Relaxed structures from a DFT study of the (013) twin boundary in monoclinic HfO2

They can include metastable forms and reference structures, such as a clean host or a free molecule. Learned potentials proposed many of the starting structures, and made any amorphous part.

The cleaved cell (72 Hf and 144 O atoms), relaxed in r2SCAN under constraints:
216
Lattice="5.1134 0 0 0.8713 16.399 0 0 0 43.2721" pbc="T T F"
O 2.243 4.486 6.473
O 5.027 12.551 6.675
O 2.395 10.289 7.178
O 4.717 2.282 7.34
O 4.575 15.356 7.263
Hf 1.329 6.014 7.37
Hf 0.898 14.119 7.379
O 2.622 7.497 7.647
Hf 3.415 3.665 7.818
Hf 3.678 11.601 7.809
O 4.663 5.221 7.911
O 2.088 15.94 7.998
O 5.351 7.655 8.321
O 2.651 13.335 8.418
Hf 0.586 1.318 8.748
Hf 1.533 9.251 8.676
O 4.947 10.45 8.806
O 2.234 5.263 8.983
Hf 3.714 15.274 9.067
O 2.233 2.67 9.209
Hf 3.78 6.817 9.241
O 5.331 13.794 9.202
O 4.135 0.39 9.576
O 2.53 11.059 9.662
O 4.914 2.838 10.109
O 2.961 8.488 10.086
Hf 1.682 12.863 10.413
O 1.797 0.401 10.474
Hf 1.195 4.309 10.609
O 4.781 5.64 10.583
O 0.544 8.989 10.753
Hf 4.05 10.255 10.848
O 3.172 14.273 10.923
Hf 3.375 1.704 11.018
O 5.182 11.875 11.178
O 2.341 6.176 11.356
O 2.764 3.584 11.828
O 0.839 14.226 11.858
Hf 1.677 8.003 12.069
O 2.778 11.891 12.079
O 4.674 0.698 12.195
Hf 2.059 15.789 12.206
Hf 3.885 5.483 12.544
O 0.415 4.177 12.551
O 3.245 9.363 12.584
Hf 4.302 13.244 12.611
O 5.122 7.047 12.842
O 2.317 1.308 12.944
O 3.653 15.089 13.441
O 0.868 9.334 13.562
Hf 1.682 3.154 13.784
O 2.763 6.999 13.804
Hf 2.084 10.931 13.824
O 5.538 12.181 13.808
Hf 3.91 0.582 14.169
O 1.292 15.717 14.189
Hf 4.328 8.357 14.314
O 3.246 4.519 14.365
O 5.125 2.186 14.486
O 3.181 12.794 14.516
O 3.621 10.195 15.054
O 0.895 4.47 15.315
Hf 2.531 14.638 15.388
O 2.804 2.113 15.465
Hf 2.098 6.083 15.61
O 0.436 7.287 15.564
O 1.271 10.823 15.791
Hf 4.756 12.082 15.786
O 4.088 15.99 15.896
Hf 4.347 3.501 16
O 3.197 7.921 16.227
O 0.914 13.627 16.21
O 3.665 5.342 16.864
O 1.771 15.966 16.866
Hf 2.481 9.755 17.005
O 3.635 13.625 17.037
O 0.54 2.389 17.149
Hf 2.153 1.093 17.182
O 4.074 10.996 17.423
Hf 4.725 7.221 17.546
Hf 5.194 15.015 17.644
O 1.348 6.042 17.676
O 0.837 8.801 17.847
O 3.26 3.099 17.983
O 3.839 0.556 18.209
O 1.756 11.123 18.47
O 3.531 8.683 18.748
Hf 2.571 4.862 18.809
Hf 2.822 12.792 18.829
Hf 4.875 2.173 19.02
O 1.374 14.277 19.002
Hf 5.087 10.246 19.11
O 1.422 0.988 19.293
O 4.062 6.267 19.301
O 0.782 3.95 19.392
O 4.654 12.264 19.49
O 4.026 14.828 19.506
Hf 2.554 0.053 20.762
O 4.068 1.334 20.762
O 3.384 4.122 20.762
Hf 5.131 5.306 20.762
O 1.739 6.366 20.762
Hf 2.822 8.307 20.762
O 1.176 9.324 20.762
O 3.902 10.051 20.762
O 2.165 12.678 20.762
Hf 5.402 13.694 20.762
O 4.654 12.264 22.034
O 4.026 14.828 22.018
O 0.782 3.95 22.132
O 1.422 0.988 22.231
O 4.062 6.267 22.223
Hf 5.087 10.246 22.415
Hf 4.875 2.173 22.504
O 1.374 14.277 22.522
Hf 2.571 4.862 22.715
Hf 2.822 12.792 22.695
O 3.531 8.683 22.776
O 1.756 11.123 23.054
O 3.839 0.556 23.315
O 3.26 3.099 23.541
O 0.837 8.801 23.677
O 1.348 6.042 23.848
Hf 5.194 15.015 23.88
Hf 4.725 7.221 23.978
O 4.074 10.996 24.101
Hf 2.153 1.093 24.342
O 0.54 2.389 24.375
Hf 2.481 9.755 24.52
O 3.635 13.625 24.487
O 3.665 5.342 24.66
O 1.771 15.966 24.658
O 3.197 7.921 25.297
O 0.914 13.627 25.314
Hf 4.347 3.501 25.524
O 4.088 15.99 25.628
O 1.271 10.823 25.733
Hf 4.756 12.082 25.738
Hf 2.098 6.083 25.914
O 0.436 7.287 25.96
O 2.804 2.113 26.059
Hf 2.531 14.638 26.136
O 0.895 4.47 26.21
O 3.621 10.195 26.47
O 5.125 2.186 27.038
O 3.181 12.794 27.008
O 3.246 4.519 27.159
Hf 4.328 8.357 27.21
O 1.292 15.717 27.336
Hf 3.91 0.582 27.355
Hf 1.682 3.154 27.74
O 2.763 6.999 27.72
Hf 2.084 10.931 27.7
O 5.538 12.181 27.716
O 0.868 9.334 27.962
O 3.653 15.089 28.083
O 2.326 1.305 28.591
O 5.11 7.059 28.704
O 0.462 4.27 28.921
O 3.21 9.387 28.941
Hf 4.313 13.254 28.923
Hf 3.899 5.453 28.968
O 4.683 0.653 29.321
Hf 2.087 15.811 29.315
Hf 1.654 8.03 29.438
O 2.761 11.891 29.474
O 2.808 3.606 29.613
O 0.867 14.234 29.66
O 2.326 6.18 30.241
O 5.116 11.946 30.416
Hf 3.441 1.752 30.503
O 3.221 14.294 30.623
O 5.52 9.085 30.655
Hf 3.876 10.378 30.701
Hf 1.239 4.325 30.92
O 4.664 5.547 30.969
O 1.895 0.381 31.069
O 5.126 2.722 31.171
Hf 1.653 12.944 31.171
O 2.751 8.446 31.416
O 2.341 11.096 31.941
O 4.228 0.43 32.023
O 2.383 2.843 32.091
Hf 3.401 6.566 32.172
O 5.497 13.947 32.423
Hf 3.924 15.238 32.427
Hf 0.826 1.43 32.632
Hf 1.165 9.167 32.59
O 1.836 5.284 32.698
O 4.731 10.474 32.659
O 4.998 7.651 33.022
O 2.784 13.394 33.09
O 4.214 5.269 33.642
O 2.242 15.959 33.572
O 4.709 2.443 33.902
Hf 3.537 11.629 33.894
O 2.3 7.514 34.023
Hf 3.04 3.668 34.07
O 2.087 10.053 34.272
O 1.97 1.871 34.392
Hf 0.655 6.236 34.431
Hf 1.198 14.047 34.447
O 4.645 15.39 34.505
O 5.127 12.456 34.822
O 1.44 4.515 35.237
O 4.489 10.072 35.313
Hf 2.186 0.028 35.439
Hf 3.314 8.515 35.502
O 2.418 12.311 35.492
Hf 0.466 2.791 35.738
O 4.733 7.175 35.834
Hf 1.156 10.848 35.848
O 3.761 3.42 35.978
O 2.009 14.938 35.996
O 1.133 1.227 36.705
O 2.089 9.359 36.799

The cleaved cell (72 Hf and 144 O atoms), relaxed in r2SCAN under constraints:
216
Lattice="5.1134 0 0 0.8713 16.399 0 0 0 43.2721" pbc="T T F"
O 1.717 4.958 6.348
O 4.998 12.517 6.87
O 1.175 2.388 7.403
O 2.269 10.271 7.363
O 4.562 15.316 7.371
Hf 0.744 6.244 7.473
Hf 0.894 14.093 7.533
Hf 2.546 3.814 7.698
O 4.15 5.206 7.924
O 2.225 7.542 7.928
Hf 3.584 11.575 7.949
O 2.071 15.884 8.249
O 4.948 7.719 8.611
O 2.644 13.313 8.58
O 1.691 5.222 8.949
Hf 1.397 9.265 8.901
Hf 0.8 1.334 9.029
O 4.833 10.467 8.991
Hf 3.764 15.298 9.207
Hf 3.424 6.686 9.442
O 5.341 13.843 9.373
O 4.064 0.599 9.487
O 2.389 2.883 9.613
O 2.433 11.054 9.824
O 2.858 8.486 10.306
O 5.083 2.738 10.415
O 1.865 0.425 10.628
Hf 1.67 12.889 10.571
O 4.649 5.559 10.692
Hf 1.174 4.311 10.823
O 0.498 9.068 10.959
Hf 3.978 10.291 11.008
O 3.174 14.301 11.074
Hf 3.424 1.784 11.168
O 5.146 11.906 11.318
O 2.298 6.187 11.392
O 0.85 14.232 12.032
O 2.775 3.617 12.082
Hf 1.656 8.047 12.211
O 2.766 11.897 12.229
O 4.671 0.651 12.32
Hf 2.08 15.798 12.371
Hf 3.867 5.487 12.692
O 0.408 4.238 12.756
O 3.23 9.382 12.76
Hf 4.306 13.249 12.765
O 5.107 7.06 12.962
O 2.323 1.309 13.098
O 3.653 15.089 13.598
O 0.868 9.334 13.719
Hf 1.682 3.154 13.941
O 2.763 6.999 13.96
Hf 2.084 10.931 13.981
O 5.538 12.181 13.965
Hf 3.91 0.582 14.326
O 1.292 15.717 14.345
O 3.246 4.519 14.522
Hf 4.328 8.357 14.471
O 5.125 2.186 14.643
O 3.181 12.794 14.673
O 3.621 10.195 15.211
O 0.895 4.47 15.471
Hf 2.531 14.638 15.545
O 2.804 2.113 15.622
O 0.436 7.287 15.721
Hf 2.098 6.083 15.767
O 1.271 10.823 15.948
Hf 4.756 12.082 15.943
O 4.088 15.99 16.053
Hf 4.347 3.501 16.157
O 3.197 7.921 16.384
O 0.914 13.627 16.367
O 3.665 5.342 17.02
O 1.771 15.966 17.023
Hf 2.481 9.755 17.161
O 3.635 13.625 17.194
Hf 2.153 1.093 17.339
O 0.54 2.389 17.306
O 4.074 10.996 17.58
Hf 4.725 7.221 17.703
O 1.348 6.042 17.833
Hf 5.194 15.015 17.801
O 0.837 8.801 18.003
O 3.26 3.099 18.14
O 3.839 0.556 18.366
O 1.756 11.123 18.627
O 3.531 8.683 18.905
Hf 2.571 4.862 18.966
Hf 2.822 12.792 18.986
Hf 4.875 2.173 19.177
O 1.374 14.277 19.159
Hf 5.087 10.246 19.266
O 1.422 0.988 19.45
O 0.782 3.95 19.549
O 4.062 6.267 19.457
O 4.654 12.264 19.647
O 4.026 14.828 19.663
Hf 2.554 0.053 20.919
O 4.068 1.334 20.919
O 3.384 4.122 20.919
Hf 5.131 5.306 20.919
O 1.739 6.366 20.919
Hf 2.822 8.307 20.919
O 1.176 9.324 20.919
O 3.902 10.051 20.919
O 2.165 12.678 20.919
Hf 5.402 13.694 20.919
O 4.654 12.264 22.191
O 4.026 14.828 22.175
O 0.782 3.95 22.289
O 1.422 0.988 22.388
O 4.062 6.267 22.38
Hf 5.087 10.246 22.571
Hf 4.875 2.173 22.661
O 1.374 14.277 22.679
Hf 2.571 4.862 22.871
O 3.531 8.683 22.933
Hf 2.822 12.792 22.852
O 1.756 11.123 23.211
O 3.839 0.556 23.472
O 3.26 3.099 23.698
O 0.837 8.801 23.834
O 1.348 6.042 24.005
Hf 5.194 15.015 24.037
Hf 4.725 7.221 24.135
O 4.074 10.996 24.257
Hf 2.153 1.093 24.499
O 0.54 2.389 24.532
O 3.635 13.625 24.643
Hf 2.481 9.755 24.676
O 3.665 5.342 24.817
O 1.771 15.966 24.815
O 3.197 7.921 25.454
O 0.914 13.627 25.47
Hf 4.347 3.501 25.681
O 4.088 15.99 25.785
O 1.271 10.823 25.89
Hf 4.756 12.082 25.895
Hf 2.098 6.083 26.071
O 0.436 7.287 26.117
O 2.804 2.113 26.216
Hf 2.531 14.638 26.293
O 0.895 4.47 26.366
O 3.621 10.195 26.627
O 5.125 2.186 27.195
O 3.181 12.794 27.165
O 3.246 4.519 27.316
Hf 4.328 8.357 27.367
Hf 3.91 0.582 27.512
O 1.292 15.717 27.492
Hf 1.682 3.154 27.897
O 2.763 6.999 27.877
Hf 2.084 10.931 27.857
O 5.538 12.181 27.873
O 0.868 9.334 28.119
O 3.653 15.089 28.24
O 2.331 1.315 28.731
O 5.112 7.048 28.852
O 0.434 4.236 29.1
Hf 3.888 5.46 29.133
O 3.211 9.376 29.103
Hf 4.327 13.257 29.068
O 4.685 0.682 29.47
Hf 2.086 15.825 29.472
Hf 1.647 8.029 29.607
O 2.792 11.884 29.606
O 2.782 3.602 29.823
O 0.877 14.242 29.826
O 2.313 6.18 30.403
O 5.14 11.936 30.554
Hf 3.439 1.747 30.669
O 3.255 14.274 30.751
O 5.513 9.041 30.852
Hf 3.896 10.366 30.859
Hf 1.188 4.301 31.1
O 4.663 5.576 31.121
O 1.903 0.416 31.191
Hf 1.697 12.895 31.304
O 5.078 2.73 31.429
O 2.747 8.45 31.583
O 4.31 0.378 32.105
O 2.363 11.074 32.059
Hf 3.38 6.574 32.328
O 2.304 2.78 32.359
Hf 4.065 15.156 32.48
O 5.667 13.892 32.602
Hf 1.192 9.166 32.791
O 4.79 10.509 32.814
Hf 0.81 1.367 32.875
O 1.789 5.287 32.863
O 4.918 7.697 33.247
O 2.967 13.388 33.253
O 2.531 15.968 33.63
O 4.137 5.267 33.759
O 4.455 2.286 34.097
Hf 3.744 11.693 34.108
Hf 2.828 3.763 34.246
O 2.221 7.545 34.193
O 2.212 10.135 34.411
O 4.944 15.363 34.511
Hf 0.569 6.207 34.622
Hf 1.516 14.14 34.649
O 1.775 1.838 34.873
O 5.323 12.549 35.015
O 1.213 4.423 35.342
Hf 2.796 0.109 35.497
O 4.629 10.115 35.478
Hf 3.378 8.561 35.591
O 2.59 12.399 35.694
Hf 5.133 2.61 35.925
O 3.696 3.844 36.047
O 4.693 7.169 36.026
Hf 1.294 10.92 36
O 2.382 15.2 36.13
O 4.144 1.048 36.637
O 2.205 9.402 36.924
